Relaxed structures from a DFT study of B at the coincidence interface of Mo(110) with O-terminated α-quartz SiO2(0001)

They can include metastable forms and reference structures, such as a clean host or a free molecule. Learned potentials proposed many of the starting structures, and made any amorphous part.

A periodic cell (BMo101O72Si30), relaxed in r2SCAN with the first 35 atoms held:
204
Lattice="-5.4572 7.7176 0 -11.8239 -5.1451 0 0.0711 -0.8247 23.7967" pbc="T T T"
Mo -11.497 -1.322 0.016
Mo -6.066 6.372 0.036
Mo -10.755 -3.882 0.142
Mo -14.227 -1.244 0.085
Mo -3.311 -1.147 0.101
Mo -9.755 1.146 0.109
Mo -10.728 4.047 0.104
Mo -8.928 -1.288 0.152
Mo -15.163 1.236 0.177
Mo -4.249 1.394 0.173
Mo -5.194 3.97 0.153
Si -12.531 -2.792 21.05
Si -7.523 -2.19 21.165
Si -2.848 -1.933 21.163
Si -14.877 1.474 21.179
Si -10.098 1.715 21.177
Si -5.642 1.717 21.191
O -11.284 -2.181 21.86
O -13.486 1.748 22.001
O -7.02 1.66 22.048
O -8.462 -3.113 22.134
O -4.182 -2.129 22.053
O -1.855 1.932 22.136
O -6.837 -1.115 22.19
O -10.925 0.724 22.181
O -9.459 2.805 22.216
O -1.784 -1.354 22.317
O -4.506 1.902 22.337
O -16.039 1.476 22.351
Mo -13.236 3.101 23.634
Mo -7.103 0.399 23.694
Mo -1.542 0.508 23.728
Mo -12.432 0.595 23.664
Mo -7.851 2.904 23.659
Mo -5.852 -2.061 23.792
Mo -11.586 2.622 2.144
Mo -11.582 -5.104 2.207
Mo -9.723 -2.565 2.224
Mo -7.017 -2.509 2.248
Mo -13.323 0.017 2.228
Mo -10.667 0.046 2.242
Mo -7.89 -0.002 2.249
Mo -5.203 0.04 2.209
Mo -14.248 2.588 2.199
Mo -8.795 2.592 2.156
Mo -6.121 2.617 2.206
Mo -3.341 2.597 2.225
Mo -9.715 5.159 2.216
Mo -7.02 5.183 2.212
Mo -12.471 -2.541 2.255
Mo -2.429 0.03 2.283
Mo -4.254 5.175 2.262
Mo -9.742 1.324 4.442
Mo -10.624 3.881 4.436
Mo -7.916 3.883 4.45
Mo -10.629 -3.835 4.467
Mo -11.544 -1.271 4.474
Mo -6.08 -1.27 4.452
Mo -3.368 -1.253 4.466
Mo -14.274 -1.249 4.479
Mo -8.828 -1.24 4.458
Mo -15.184 1.318 4.457
Mo -12.448 1.318 4.455
Mo -7.007 1.317 4.452
Mo -4.278 1.315 4.474
Mo -1.549 1.318 4.459
Mo -13.354 3.886 4.452
Mo -5.187 3.879 4.467
Mo -6.088 6.445 4.475
Mo -11.555 -5.105 6.67
Mo -12.46 -2.537 6.678
Mo -9.726 -2.538 6.682
Mo -7.003 -2.545 6.678
Mo -13.368 0.019 6.687
Mo -10.639 0.042 6.681
Mo -7.909 0.019 6.676
Mo -5.183 0.037 6.682
Mo -2.447 0.026 6.69
Mo -14.268 2.589 6.665
Mo -11.555 2.603 6.693
Mo -8.819 2.611 6.684
Mo -6.1 2.605 6.69
Mo -3.364 2.601 6.695
Mo -9.727 5.166 6.691
Mo -7.001 5.176 6.692
Mo -4.269 5.17 6.702
Mo -10.562 -3.843 8.794
Mo -14.308 -1.253 8.938
Mo -6.078 -1.291 8.915
Mo -3.37 -1.253 8.917
Mo -8.874 -1.235 8.927
Mo -15.208 1.315 8.927
Mo -12.464 1.324 8.879
Mo -9.724 1.309 8.919
Mo -7.033 1.33 8.907
Mo -4.231 1.285 8.908
Mo -10.628 3.877 8.943
Mo -5.181 3.897 8.949
Mo -6.088 6.475 8.902
Mo -11.576 -1.25 9.006
Mo -1.523 1.346 8.978
Mo -13.383 3.903 8.97
Mo -7.933 3.902 8.962
B -11.905 -2.869 10.456
Mo -11.531 2.482 10.934
Mo -7.886 -0.052 10.985
Mo -5.208 0.042 10.956
Mo -7.017 5.339 10.959
Mo -11.511 -4.907 11.054
Mo -7.074 -2.382 11.111
Mo -13.431 0.125 11.075
Mo -5.985 2.423 11.06
Mo -4.314 5.117 11.116
Mo -9.825 -2.501 11.199
Mo -10.829 0.003 11.249
Mo -2.28 0.079 11.19
Mo -14.261 2.561 11.162
Mo -3.545 2.573 11.225
Mo -8.813 2.766 11.261
Mo -9.781 4.995 11.269
O -14.675 -0.956 12.524
O -4.064 -0.811 12.489
O -10.107 -4.18 12.604
O -8.927 0.795 12.578
O -12.723 2.856 12.637
O -7.201 2.875 12.715
O -5.806 5.096 12.678
O -5.841 -2.741 12.837
O -2.941 1.392 12.834
O -10.195 -1.364 12.904
O -12.448 0.082 12.906
O -0.606 0.079 12.878
Si -13.551 -0.761 13.745
Si -9.303 -0.292 13.75
Si -3.668 0.223 13.703
Si -11.905 3.75 13.727
Si -6.466 3.988 13.656
Si -11.134 -4.767 13.802
O -12.955 -2.149 14.266
O -15.757 1.689 14.337
O -8 -0.936 14.462
O -10.737 2.921 14.488
O -5.297 3.265 14.501
O -4.934 0.692 14.581
O -2.644 -0.506 14.703
O -7.516 4.641 14.68
O -7.501 -3.467 14.848
O -10.173 0.394 14.914
O -14.186 -0.13 15.087
O -11.477 -3.96 15.16
Si -5.394 1.969 15.457
Si -7.785 -2.07 15.604
Si -10.516 1.792 15.633
Si -8.063 5.856 15.572
Si -12.477 -2.787 15.662
Si -15.212 0.97 15.667
O -4.079 -2.291 16.045
O -6.894 1.728 15.974
O -4.652 5.484 16.447
O -9.106 -2.205 16.492
O -11.855 1.582 16.479
O -1.903 1.844 16.549
O -11.666 -1.766 16.616
O -6.557 -1.716 16.571
O -14.417 1.924 16.706
O -9.336 2.202 16.652
O -4.474 2.248 16.732
O -7.147 6.164 16.856
Si -5.118 -1.97 17.23
Si -7.866 1.918 17.246
Si -10.323 -1.913 17.499
Si -13.032 1.819 17.54
Si -3.092 2.336 17.535
Si -5.695 6.063 17.539
O -11.558 -5.368 18.045
O -4.69 -0.605 17.964
O -14.722 -1.304 18.076
O -7.784 0.576 18.15
O -7.44 3.179 18.16
O -10.093 -0.554 18.348
O -10.551 4.517 18.278
O -12.785 3.198 18.353
O -10.413 -3.119 18.548
O -13.06 0.604 18.6
O -3.219 1.382 18.827
O -5.8 5.113 18.827
Si -10.952 -4.46 19.225
Si -8.772 -0.161 19.203
Si -13.904 -0.59 19.275
Si -4.067 0.088 19.27
Si -11.525 3.672 19.256
Si -6.692 3.905 19.391
O -8.188 -1.507 19.862
O -10.852 2.366 19.909
O -12.97 -1.697 19.952
O -2.996 -0.869 19.983
O -15.19 2.57 20.037
O -5.661 2.941 20.152
O -12.138 -4.152 20.268
O -5.275 0.418 20.297
O -14.856 0.034 20.429
O -8.987 0.823 20.442
O -6.407 -3.138 20.523
O -7.767 4.425 20.48

A periodic cell (BMo101O72Si30), relaxed in r2SCAN with the first 35 atoms held:
204
Lattice="-5.4572 7.7176 0 -11.8239 -5.1451 0 0.0711 -0.8247 23.7967" pbc="T T T"
Mo -11.497 -1.322 0.016
Mo -6.066 6.372 0.036
Mo -10.755 -3.882 0.142
Mo -14.227 -1.244 0.085
Mo -3.311 -1.147 0.101
Mo -9.755 1.146 0.109
Mo -10.728 4.047 0.104
Mo -8.928 -1.288 0.152
Mo -15.163 1.236 0.177
Mo -4.249 1.394 0.173
Mo -5.194 3.97 0.153
Si -12.531 -2.792 21.05
Si -7.523 -2.19 21.165
Si -2.848 -1.933 21.163
Si -14.877 1.474 21.179
Si -10.098 1.715 21.177
Si -5.642 1.717 21.191
O -11.284 -2.181 21.86
O -13.486 1.748 22.001
O -7.02 1.66 22.048
O -8.462 -3.113 22.134
O -4.182 -2.129 22.053
O -1.855 1.932 22.136
O -6.837 -1.115 22.19
O -10.925 0.724 22.181
O -9.459 2.805 22.216
O -1.784 -1.354 22.317
O -4.506 1.902 22.337
O -16.039 1.476 22.351
Mo -13.236 3.101 23.634
Mo -7.103 0.399 23.694
Mo -1.542 0.508 23.728
Mo -12.432 0.595 23.664
Mo -7.851 2.904 23.659
Mo -5.852 -2.061 23.792
Mo -11.583 2.621 2.144
Mo -11.578 -5.105 2.207
Mo -9.719 -2.567 2.224
Mo -13.319 0.016 2.227
Mo -10.663 0.045 2.245
Mo -7.888 -0.004 2.249
Mo -5.201 0.038 2.208
Mo -14.244 2.589 2.197
Mo -8.793 2.593 2.158
Mo -6.121 2.617 2.201
Mo -3.338 2.596 2.223
Mo -9.714 5.158 2.216
Mo -7.018 5.181 2.211
Mo -12.465 -2.542 2.254
Mo -7.015 -2.509 2.252
Mo -2.426 0.03 2.28
Mo -4.251 5.177 2.262
Mo -9.737 1.323 4.441
Mo -10.618 3.881 4.439
Mo -7.911 3.883 4.447
Mo -10.621 -3.837 4.469
Mo -14.265 -1.25 4.472
Mo -11.532 -1.276 4.472
Mo -6.077 -1.273 4.452
Mo -3.364 -1.254 4.466
Mo -8.824 -1.243 4.468
Mo -15.179 1.322 4.456
Mo -12.442 1.322 4.459
Mo -7.004 1.313 4.452
Mo -4.275 1.314 4.465
Mo -1.539 1.313 4.458
Mo -13.348 3.884 4.455
Mo -5.181 3.876 4.462
Mo -6.083 6.449 4.467
Mo -11.537 -5.101 6.685
Mo -12.437 -2.541 6.677
Mo -9.713 -2.547 6.696
Mo -6.988 -2.546 6.682
Mo -13.347 0.022 6.664
Mo -10.63 0.033 6.689
Mo -7.902 0.021 6.672
Mo -5.175 0.039 6.685
Mo -2.436 0.018 6.677
Mo -14.266 2.6 6.689
Mo -11.542 2.602 6.695
Mo -8.815 2.608 6.686
Mo -6.086 2.606 6.685
Mo -3.351 2.592 6.678
Mo -9.725 5.162 6.689
Mo -6.99 5.176 6.688
Mo -4.271 5.181 6.67
Mo -14.34 -1.23 8.801
Mo -10.588 -3.83 8.919
Mo -6.055 -1.275 8.913
Mo -3.356 -1.251 8.911
Mo -8.849 -1.235 8.921
Mo -15.15 1.32 8.917
Mo -12.444 1.305 8.901
Mo -9.715 1.307 8.925
Mo -7.011 1.342 8.908
Mo -4.2 1.29 8.905
Mo -7.92 3.899 8.947
Mo -6.074 6.456 8.87
Mo -11.558 -1.281 8.993
Mo -1.504 1.329 8.999
Mo -13.357 3.884 8.961
Mo -10.612 3.873 8.96
Mo -5.159 3.879 8.953
B -13.013 -2.189 10.471
Mo -7.01 5.318 10.925
Mo -11.466 -5.157 11.032
Mo -7.883 -0.004 10.969
Mo -5.195 0.087 10.961
Mo -11.531 2.448 10.966
Mo -6.008 2.423 11.037
Mo -7.106 -2.378 11.112
Mo -13.391 -0.126 11.063
Mo -14.217 2.658 11.131
Mo -4.27 5.238 11.148
Mo -9.549 -2.512 11.248
Mo -10.793 -0.02 11.238
Mo -2.245 0.079 11.203
Mo -3.279 2.582 11.177
Mo -8.788 2.748 11.264
Mo -9.758 4.977 11.266
O -10.215 -4.125 12.533
O -4.129 -0.822 12.509
O -14.792 -0.863 12.597
O -8.972 0.8 12.566
O -5.805 5 12.627
O -12.725 2.692 12.71
O -7.21 2.813 12.735
O -5.888 -2.823 12.793
O -0.647 0.072 12.84
O -2.968 1.379 12.848
O -10.18 -1.381 12.884
O -12.458 0.029 12.895
Si -9.322 -0.288 13.748
Si -3.695 0.21 13.707
Si -11.949 3.696 13.727
Si -6.481 3.946 13.653
Si -11.191 -4.716 13.766
Si -13.606 -0.708 13.769
O -13.09 -2.12 14.311
O -15.781 1.769 14.329
O -8.015 -0.911 14.47
O -10.757 2.944 14.532
O -5.311 3.254 14.517
O -4.948 0.68 14.603
O -2.655 -0.511 14.698
O -7.527 4.643 14.65
O -7.558 -3.462 14.81
O -10.215 0.397 14.897
O -11.535 -3.908 15.118
O -14.164 -0.007 15.102
Si -5.407 1.958 15.472
Si -7.807 -2.071 15.59
Si -10.543 1.787 15.646
Si -8.072 5.848 15.559
Si -12.533 -2.761 15.673
Si -15.228 1.061 15.663
O -4.086 -2.298 16.038
O -6.91 1.722 15.983
O -4.652 5.523 16.426
O -9.13 -2.192 16.479
O -11.881 1.583 16.494
O -11.693 -1.751 16.615
O -6.568 -1.75 16.555
O -1.917 1.83 16.593
O -14.445 2.001 16.725
O -9.354 2.172 16.665
O -4.492 2.245 16.749
O -7.157 6.145 16.845
Si -5.128 -1.98 17.22
Si -7.882 1.899 17.256
Si -10.345 -1.912 17.492
Si -5.706 6.059 17.528
Si -13.059 1.842 17.551
Si -3.116 2.331 17.56
O -4.713 -0.611 17.96
O -11.587 -5.373 18.053
O -14.745 -1.307 18.091
O -7.792 0.551 18.149
O -7.464 3.159 18.176
O -10.549 4.512 18.274
O -10.111 -0.562 18.355
O -12.791 3.211 18.371
O -10.427 -3.129 18.529
O -13.099 0.616 18.598
O -3.248 1.378 18.849
O -5.799 5.089 18.801
Si -10.961 -4.465 19.221
Si -8.785 -0.173 19.206
Si -13.918 -0.591 19.281
Si -4.089 0.074 19.272
Si -11.522 3.676 19.261
Si -6.696 3.895 19.388
O -8.203 -1.519 19.865
O -10.854 2.368 19.912
O -12.97 -1.693 19.951
O -3.01 -0.881 19.974
O -15.197 2.563 20.031
O -5.659 2.936 20.147
O -12.14 -4.152 20.271
O -5.291 0.407 20.305
O -14.862 0.027 20.444
O -8.991 0.819 20.439
O -6.396 -3.126 20.525
O -7.757 4.427 20.485

A periodic cell (BMo100O72Si30), relaxed in r2SCAN with the first 35 atoms held:
203
Lattice="-5.4572 7.7176 0 -11.8239 -5.1451 0 0.0711 -0.8247 23.7967" pbc="T T T"
Mo -11.497 -1.322 0.016
Mo -6.066 6.372 0.036
Mo -10.755 -3.882 0.142
Mo -14.227 -1.244 0.085
Mo -3.311 -1.147 0.101
Mo -9.755 1.146 0.109
Mo -10.728 4.047 0.104
Mo -8.928 -1.288 0.152
Mo -15.163 1.236 0.177
Mo -4.249 1.394 0.173
Mo -5.194 3.97 0.153
Si -12.531 -2.792 21.05
Si -7.523 -2.19 21.165
Si -2.848 -1.933 21.163
Si -14.877 1.474 21.179
Si -10.098 1.715 21.177
Si -5.642 1.717 21.191
O -11.284 -2.181 21.86
O -13.486 1.748 22.001
O -7.02 1.66 22.048
O -8.462 -3.113 22.134
O -4.182 -2.129 22.053
O -1.855 1.932 22.136
O -6.837 -1.115 22.19
O -10.925 0.724 22.181
O -9.459 2.805 22.216
O -1.784 -1.354 22.317
O -4.506 1.902 22.337
O -16.039 1.476 22.351
Mo -13.236 3.101 23.634
Mo -7.103 0.399 23.694
Mo -1.542 0.508 23.728
Mo -12.432 0.595 23.664
Mo -7.851 2.904 23.659
Mo -5.852 -2.061 23.792
Mo -11.597 2.609 2.145
Mo -11.588 -5.114 2.213
Mo -9.735 -2.575 2.23
Mo -13.331 0.005 2.234
Mo -10.678 0.034 2.248
Mo -5.213 0.028 2.206
Mo -14.258 2.577 2.202
Mo -8.806 2.581 2.155
Mo -6.131 2.605 2.201
Mo -3.346 2.585 2.229
Mo -9.726 5.149 2.217
Mo -7.028 5.171 2.208
Mo -12.476 -2.552 2.255
Mo -7.034 -2.522 2.251
Mo -7.901 -0.016 2.252
Mo -2.435 0.019 2.282
Mo -4.26 5.166 2.265
Mo -9.764 1.298 4.443
Mo -10.647 3.856 4.435
Mo -7.937 3.858 4.442
Mo -10.65 -3.853 4.48
Mo -14.281 -1.278 4.488
Mo -11.563 -1.293 4.49
Mo -8.856 -1.264 4.472
Mo -6.104 -1.293 4.456
Mo -3.388 -1.277 4.456
Mo -15.199 1.294 4.469
Mo -12.474 1.298 4.471
Mo -7.027 1.292 4.451
Mo -4.292 1.291 4.469
Mo -1.56 1.294 4.473
Mo -13.38 3.864 4.464
Mo -5.202 3.853 4.46
Mo -6.099 6.422 4.473
Mo -11.565 -5.132 6.676
Mo -12.478 -2.581 6.727
Mo -9.767 -2.585 6.729
Mo -7.038 -2.586 6.675
Mo -13.399 -0.018 6.706
Mo -10.682 -0.006 6.714
Mo -7.948 -0.023 6.679
Mo -5.206 -0.005 6.673
Mo -2.468 0 6.683
Mo -14.326 2.58 6.71
Mo -11.59 2.565 6.694
Mo -8.859 2.562 6.677
Mo -6.122 2.566 6.675
Mo -3.395 2.571 6.697
Mo -9.763 5.127 6.673
Mo -7.034 5.125 6.664
Mo -4.274 5.132 6.693
Mo -6.094 6.354 8.782
Mo -8.886 -1.27 8.927
Mo -6.111 -1.335 8.898
Mo -3.386 -1.326 8.911
Mo -15.239 1.288 8.946
Mo -12.524 1.291 8.898
Mo -9.766 1.262 8.916
Mo -7.054 1.296 8.891
Mo -4.28 1.251 8.911
Mo -1.568 1.256 8.933
Mo -10.673 3.834 8.927
Mo -5.229 3.848 8.936
Mo -10.691 -3.866 9.036
Mo -14.323 -1.31 8.971
Mo -13.435 3.842 8.962
Mo -7.996 3.857 8.952
Mo -11.598 -1.291 9.053
B -2.024 -0.365 10.347
Mo -5.247 -0.026 10.938
Mo -11.816 -5.236 11.025
Mo -7.803 0.002 11.001
Mo -11.553 2.459 10.98
Mo -6.073 2.532 10.978
Mo -7.091 -2.471 11.062
Mo -13.523 0.074 11.074
Mo -4.35 5.124 11.145
Mo -7.06 5.311 11.061
Mo -10.891 -0.05 11.224
Mo -8.979 2.462 11.182
Mo -3.644 2.457 11.236
Mo -9.853 5.029 11.23
Mo -9.569 -2.508 11.279
Mo -14.274 2.604 11.264
O -7.365 3.44 12.405
O -14.712 -0.979 12.519
O -4.195 -0.9 12.457
O -8.539 0.939 12.742
O -12.691 2.631 12.749
O -12.084 -4.706 12.849
O -9.679 -3.859 12.836
O -5.95 -2.843 12.809
O -10.041 -1.182 12.818
O -12.423 -0.122 12.805
O -5.74 5.277 12.8
O -3.104 1.465 12.855
Si -3.639 0.144 13.585
Si -6.451 4.083 13.634
Si -13.564 -0.846 13.721
Si -10.817 -4.524 13.819
Si -9.144 -0.187 13.758
Si -11.951 3.671 13.766
O -5.411 3.012 14.215
O -12.983 -2.211 14.304
O -15.577 1.826 14.307
O -7.944 -0.962 14.503
O -2.532 -0.618 14.492
O -4.847 0.511 14.627
O -10.715 2.973 14.555
O -7.397 4.571 14.826
O -7.543 -3.521 14.88
O -10.11 0.445 14.875
O -14.155 -0.121 15.032
O -11.282 -3.838 15.219
Si -5.335 1.857 15.354
Si -7.995 5.884 15.548
Si -7.773 -2.11 15.632
Si -15.144 1.014 15.617
Si -12.405 -2.776 15.696
Si -10.454 1.811 15.654
O -4.011 -2.246 16.037
O -6.786 1.642 16.009
O -4.638 5.549 16.337
O -9.083 -2.174 16.542
O -11.77 1.56 16.526
O -4.336 2.352 16.51
O -6.519 -1.8 16.577
O -11.654 -1.681 16.625
O -1.784 1.799 16.621
O -9.24 2.198 16.638
O -14.347 1.892 16.714
O -7.107 6.29 16.827
Si -5.069 -1.993 17.219
Si -7.784 1.882 17.247
Si -10.32 -1.869 17.518
Si -3.053 2.349 17.473
Si -5.649 6.097 17.484
Si -12.973 1.806 17.556
O -11.473 -5.373 18.048
O -14.689 -1.293 18.039
O -4.699 -0.623 17.97
O -7.745 0.55 18.167
O -7.374 3.147 18.157
O -12.751 3.205 18.344
O -10.484 4.492 18.272
O -10.09 -0.513 18.369
O -10.434 -3.078 18.564
O -13.023 0.606 18.633
O -5.762 5.1 18.741
O -3.302 1.412 18.761
Si -10.931 -4.44 19.234
Si -8.759 -0.15 19.217
Si -11.495 3.684 19.248
Si -13.901 -0.587 19.264
Si -4.082 0.097 19.26
Si -6.649 3.919 19.369
O -8.214 -1.508 19.881
O -10.854 2.372 19.919
O -12.99 -1.699 19.963
O -3.006 -0.826 20.012
O -15.173 2.607 20.067
O -5.641 2.974 20.185
O -12.139 -4.15 20.262
O -5.296 0.428 20.284
O -14.869 0.048 20.404
O -8.969 0.843 20.448
O -7.744 4.461 20.434
O -6.394 -3.109 20.5

A periodic cell (Mo101O72Si30), relaxed in r2SCAN with the first 35 atoms held:
203
Lattice="-5.4572 7.7176 0 -11.8239 -5.1451 0 0.0711 -0.8247 23.7967" pbc="T T T"
Mo -11.497 -1.322 0.016
Mo -6.066 6.372 0.036
Mo -10.755 -3.882 0.142
Mo -14.227 -1.244 0.085
Mo -3.311 -1.147 0.101
Mo -9.755 1.146 0.109
Mo -10.728 4.047 0.104
Mo -8.928 -1.288 0.152
Mo -15.163 1.236 0.177
Mo -4.249 1.394 0.173
Mo -5.194 3.97 0.153
Si -12.531 -2.792 21.05
Si -7.523 -2.19 21.165
Si -2.848 -1.933 21.163
Si -14.877 1.474 21.179
Si -10.098 1.715 21.177
Si -5.642 1.717 21.191
O -11.284 -2.181 21.86
O -13.486 1.748 22.001
O -7.02 1.66 22.048
O -8.462 -3.113 22.134
O -4.182 -2.129 22.053
O -1.855 1.932 22.136
O -6.837 -1.115 22.19
O -10.925 0.724 22.181
O -9.459 2.805 22.216
O -1.784 -1.354 22.317
O -4.506 1.902 22.337
O -16.039 1.476 22.351
Mo -13.236 3.101 23.634
Mo -7.103 0.399 23.694
Mo -1.542 0.508 23.728
Mo -12.432 0.595 23.664
Mo -7.851 2.904 23.659
Mo -5.852 -2.061 23.792
Mo -11.596 2.612 2.143
Mo -11.588 -5.112 2.212
Mo -9.735 -2.573 2.229
Mo -13.33 0.007 2.234
Mo -10.677 0.038 2.246
Mo -7.901 -0.013 2.25
Mo -5.212 0.031 2.205
Mo -14.257 2.58 2.202
Mo -8.806 2.584 2.155
Mo -6.13 2.609 2.203
Mo -3.345 2.588 2.226
Mo -9.724 5.152 2.216
Mo -7.027 5.174 2.209
Mo -12.475 -2.55 2.256
Mo -7.031 -2.519 2.252
Mo -2.434 0.022 2.282
Mo -4.26 5.169 2.264
Mo -6.102 -1.286 4.449
Mo -9.761 1.305 4.44
Mo -7.026 1.3 4.444
Mo -10.643 3.864 4.438
Mo -7.931 3.869 4.444
Mo -10.646 -3.849 4.477
Mo -14.284 -1.268 4.485
Mo -11.56 -1.29 4.487
Mo -8.854 -1.259 4.469
Mo -3.384 -1.269 4.455
Mo -15.199 1.304 4.468
Mo -12.469 1.306 4.468
Mo -4.289 1.298 4.467
Mo -1.555 1.3 4.469
Mo -13.377 3.871 4.46
Mo -5.199 3.86 4.457
Mo -6.097 6.43 4.475
Mo -11.568 -5.126 6.695
Mo -12.476 -2.568 6.717
Mo -9.758 -2.572 6.717
Mo -7.03 -2.575 6.671
Mo -13.391 -0.009 6.694
Mo -10.677 0.008 6.708
Mo -7.94 -0.007 6.673
Mo -5.203 0.007 6.668
Mo -2.461 0 6.685
Mo -14.314 2.585 6.702
Mo -11.586 2.575 6.69
Mo -8.853 2.574 6.673
Mo -6.119 2.581 6.662
Mo -3.383 2.58 6.686
Mo -9.757 5.138 6.676
Mo -7.024 5.146 6.676
Mo -4.284 5.148 6.697
Mo -8.884 -1.25 8.92
Mo -6.101 -1.318 8.895
Mo -3.384 -1.316 8.912
Mo -15.223 1.293 8.92
Mo -12.515 1.299 8.893
Mo -9.762 1.28 8.916
Mo -7.045 1.307 8.88
Mo -4.268 1.253 8.867
Mo -10.663 3.851 8.931
Mo -7.976 3.861 8.929
Mo -5.209 3.871 8.924
Mo -6.12 6.413 8.87
Mo -10.662 -3.842 8.993
Mo -14.317 -1.299 8.956
Mo -11.587 -1.278 9.047
Mo -1.562 1.291 8.962
Mo -13.42 3.859 8.961
Mo -5.268 0.016 10.946
Mo -11.653 -5.218 10.983
Mo -7.833 0.005 10.987
Mo -2.433 -0.04 11.033
Mo -11.564 2.462 10.973
Mo -6.007 2.481 10.983
Mo -7.011 5.208 11.046
Mo -7.104 -2.428 11.075
Mo -13.486 0.085 11.063
Mo -10.882 -0.037 11.222
Mo -3.55 2.507 11.192
Mo -8.954 2.564 11.17
Mo -9.831 4.984 11.249
Mo -4.33 5.157 11.152
Mo -9.573 -2.512 11.287
Mo -14.267 2.626 11.255
O -14.712 -1.027 12.513
O -4.133 -0.864 12.475
O -7.261 3.307 12.457
O -8.649 0.919 12.69
O -12.685 2.674 12.745
O -12.107 -4.789 12.849
O -9.72 -3.869 12.837
O -5.908 -2.815 12.804
O -10.096 -1.214 12.831
O -12.453 -0.061 12.843
O -2.89 1.294 12.76
O -5.723 5.26 12.813
Si -13.574 -0.838 13.727
Si -9.189 -0.202 13.746
Si -3.608 0.148 13.662
Si -6.419 4.073 13.655
Si -10.851 -4.555 13.817
Si -11.921 3.694 13.756
O -12.986 -2.209 14.295
O -15.573 1.82 14.323
O -5.329 3.098 14.315
O -7.958 -0.949 14.479
O -10.697 2.971 14.541
O -2.535 -0.617 14.583
O -4.817 0.604 14.625
O -7.424 4.556 14.806
O -7.501 -3.492 14.879
O -10.118 0.437 14.89
O -14.193 -0.153 15.046
O -11.321 -3.865 15.216
Si -5.336 1.911 15.412
Si -7.771 -2.085 15.619
Si -15.159 1.002 15.632
Si -10.46 1.813 15.65
Si -8.008 5.838 15.585
Si -12.421 -2.781 15.691
O -4.041 -2.266 16.04
O -6.81 1.662 15.993
O -4.658 5.545 16.351
O -9.089 -2.178 16.515
O -11.786 1.573 16.51
O -11.66 -1.698 16.626
O -6.532 -1.74 16.578
O -1.818 1.809 16.603
O -9.258 2.205 16.649
O -4.382 2.332 16.621
O -14.359 1.874 16.732
O -7.133 6.22 16.877
Si -5.088 -1.969 17.227
Si -7.797 1.9 17.249
Si -10.316 -1.879 17.507
Si -3.049 2.354 17.512
Si -5.656 6.086 17.509
Si -12.975 1.807 17.56
O -11.5 -5.365 18.043
O -14.678 -1.281 18.047
O -4.677 -0.596 17.957
O -7.371 3.172 18.144
O -7.746 0.572 18.173
O -12.754 3.206 18.346
O -10.511 4.523 18.283
O -10.078 -0.522 18.356
O -10.421 -3.088 18.554
O -13.004 0.611 18.641
O -3.259 1.415 18.805
O -5.74 5.104 18.779
Si -10.934 -4.442 19.229
Si -8.755 -0.151 19.214
Si -13.885 -0.579 19.272
Si -4.069 0.103 19.266
Si -11.501 3.685 19.255
Si -6.648 3.921 19.375
O -8.192 -1.508 19.867
O -10.837 2.376 19.908
O -12.977 -1.699 19.959
O -3.001 -0.839 20.003
O -15.177 2.595 20.055
O -5.643 2.963 20.175
O -12.135 -4.148 20.261
O -5.288 0.426 20.285
O -14.858 0.045 20.411
O -7.745 4.455 20.441
O -6.399 -3.128 20.519
O -8.976 0.827 20.454
